Relaxed surfaces of LaBi (Fm-3m)

Miller indices refer to the conventional cell with roughly a = 6.6 Å. A slab's termination, or an adsorbate's site, needn't be the most stable one. Unless it was free, the lattice is the bulk crystal's, which may come from another functional.

A (100) slab with N added as an adsorbate (6 Bi, 6 La and 1 N atoms), relaxed in RPBE with the first 8 atoms held:
13
Lattice="4.7566 4.7566 0 -4.7566 4.7566 0 0 0 22.3668" pbc="T T F"
Bi 0 0 6.513
Bi 0 4.757 6.513
La -2.378 2.378 6.684
La 2.378 2.378 6.684
La 0 0 9.933
Bi -2.378 2.378 9.933
Bi 2.378 2.378 9.933
La 0 4.757 9.933
Bi -4.438 4.757 13.247
La 2.264 2.779 13.351
Bi -0.52 4.757 13.364
La 2.264 6.734 13.351
N 1.625 4.757 14.086

A (100) slab with N added as an adsorbate (6 Bi, 6 La and 1 N atoms), relaxed in RPBE with the first 8 atoms held:
13
Lattice="4.7566 4.7566 0 -4.7566 4.7566 0 0 0 22.3668" pbc="T T F"
Bi 0 0 6.513
Bi 0 4.757 6.513
La -2.378 2.378 6.684
La 2.378 2.378 6.684
La 0 0 9.933
Bi -2.378 2.378 9.933
Bi 2.378 2.378 9.933
La 0 4.757 9.933
La 2.378 2.641 13.296
La 2.378 6.882 13.295
Bi -4.503 4.761 13.427
Bi -0.253 4.761 13.427
N 2.378 4.762 13.906

A (100) slab (6 Bi and 6 La atoms), relaxed in RPBE with the first 8 atoms held:
12
Lattice="4.7566 4.7566 0 -4.7566 4.7566 0 0 0 22.3668" pbc="T T F"
Bi 0 0 6.513
Bi 0 4.757 6.513
La -2.378 2.378 6.684
La 2.378 2.378 6.684
La 0 0 9.933
Bi -2.378 2.378 9.933
Bi 2.378 2.378 9.933
La 0 4.757 9.933
La -2.376 2.38 13.181
La -2.376 7.134 13.181
Bi -0.002 4.757 13.353
Bi 4.755 4.757 13.354
